Relaxed surfaces of AlN (Pmn21)

Miller indices refer to the conventional cell with roughly a = 3.1 Å, b = 10.8 Å, c = 5.0 Å. A slab's termination, or an adsorbate's site, needn't be the most stable one. Unless it was free, the lattice is the bulk crystal's, which may come from another functional.

A (010) slab (8 Al and 8 N atoms), relaxed in r2SCAN with the first 8 atoms held:
16
Lattice="3.1096 0 0 0 5.0615 0 0 0 22.7981" pbc="T T F"
N 0 3.113 9.607
Al 0 5.028 9.611
N 1.555 0.582 10.49
Al 1.555 2.497 10.486
N 1.555 3.122 12.283
Al 1.555 5.026 12.291
N 0 0.577 13.137
Al 0 2.498 13.13
N 1.555 3.153 6.983
Al 1.555 4.905 7.162
Al 0 2.54 7.729
N 0 0.619 7.774
N 0 2.587 15.045
Al 0 0.675 15.087
Al 1.555 3.384 15.556
N 1.555 0.054 15.784

A (010) slab (8 Al and 8 N atoms), relaxed in r2SCAN with the first 8 atoms held:
16
Lattice="3.1096 0 0 0 5.0615 0 0 0 22.8869" pbc="T T F"
N 1.555 3.122 9.637
Al 1.555 5.026 9.644
N 0 0.577 10.49
Al 0 2.498 10.484
Al 0 0.68 12.38
N 0 2.59 12.372
N 1.555 0.059 13.192
Al 1.555 3.211 13.183
N 0 3.155 7.014
Al 0 4.908 7.193
N 1.555 0.62 7.8
Al 1.555 2.539 7.753
N 1.555 3.117 15.104
Al 1.555 5.023 15.148
Al 0 2.32 15.607
N 0 0.588 15.836

A (001) slab (24 Al and 24 N atoms), relaxed in r2SCAN with the first 16 atoms held:
48
Lattice="3.1096 0 0 0 10.76 0 0 0 27.2894" pbc="T T F"
Al 0 2.298 12.024
Al 1.555 4.942 12.023
Al 0 7.622 12.022
N 0 0.41 12.116
N 1.555 3.145 12.648
N 0 5.822 12.639
N 1.555 8.468 12.634
Al 1.555 10.359 12.737
Al 1.555 3.138 14.552
Al 0 5.818 14.554
Al 1.555 8.462 14.554
N 1.555 10.35 14.647
N 0 2.292 15.165
N 1.555 4.938 15.17
N 0 7.615 15.179
Al 0 0.401 15.268
Al 1.555 4.919 6.918
N 0 0.437 7.092
Al 0 2.185 7.282
Al 0 7.571 7.258
N 1.555 8.467 7.526
N 1.555 3.142 7.58
N 0 5.782 7.628
Al 1.555 10.404 7.592
Al 1.555 3.153 9.537
Al 1.555 8.511 9.548
Al 0 5.796 9.557
N 1.555 10.345 9.562
N 0 2.282 10.05
N 1.555 4.933 10.112
N 0 7.618 10.067
Al 0 0.379 10.206
Al 0 2.304 17.14
Al 1.555 4.936 17.12
Al 0 7.629 17.116
N 0 0.401 17.174
N 1.555 3.145 17.65
N 0 5.833 17.612
N 1.555 8.5 17.633
Al 1.555 10.333 17.771
Al 1.555 3.11 19.644
Al 0 5.849 19.596
Al 1.555 8.442 19.641
N 1.555 10.343 19.725
N 1.555 4.933 19.901
Al 0 0.499 20.036
N 0 2.244 20.048
N 0 7.625 20.038

A (120) slab (32 Al and 32 N atoms), relaxed in r2SCAN:
64
Lattice="5.0615 0 0 0 12.4281 0 0 0 22.9506" pbc="T T F"
N 0.051 1.157 6.999
N 0.621 4.304 7.033
N 0.613 7.379 7.047
N 0.592 10.448 7.016
Al 3.345 1.117 7.2
Al 2.36 7.365 7.248
Al 2.359 10.403 7.198
Al 2.367 4.293 7.25
Al 0.039 2.792 7.834
Al 5.061 5.838 7.807
Al 5.057 8.926 7.81
Al 0.625 12.097 7.836
N 3.111 2.785 7.915
N 3.145 5.835 7.882
N 3.148 8.908 7.881
N 2.595 12.075 7.914
N 0.596 2.727 9.681
Al 2.485 2.715 9.715
N 0.585 5.821 9.683
Al 2.487 5.815 9.724
N 0.576 8.889 9.663
Al 2.49 8.878 9.699
N 0.067 12.008 9.66
Al 3.231 11.992 9.691
N 3.114 1.206 10.601
Al 5.043 1.215 10.58
N 3.118 4.274 10.584
Al 5.037 4.28 10.562
N 3.128 7.367 10.583
Al 5.038 7.375 10.564
Al 0.673 10.525 10.581
N 2.594 10.515 10.6
N 0.583 7.332 12.35
N 0.598 1.171 12.368
Al 2.507 1.162 12.387
N 0.587 4.264 12.366
Al 2.506 4.258 12.389
Al 2.513 7.322 12.371
Al 3.204 10.441 12.369
N 0.063 10.451 12.35
Al 5.018 2.723 13.226
Al 5.016 5.822 13.235
N 3.116 2.717 13.268
N 3.127 5.811 13.27
Al 0.7 8.974 13.26
N 2.598 8.958 13.291
N 3.107 12.077 13.288
Al 5.02 12.088 13.251
N 0.581 5.753 15.035
N 0.064 8.891 15.036
N 0.614 2.703 15.069
Al 2.53 2.7 15.144
Al 2.57 5.746 15.117
Al 3.156 8.869 15.115
Al 2.526 12.04 15.141
N 0.617 12.058 15.07
Al 4.891 1.173 15.702
Al 4.897 4.245 15.7
Al 0.815 7.421 15.751
Al 4.89 10.563 15.753
N 3.144 1.159 15.904
N 3.152 4.233 15.918
N 3.123 10.518 15.934
N 2.582 7.381 15.952
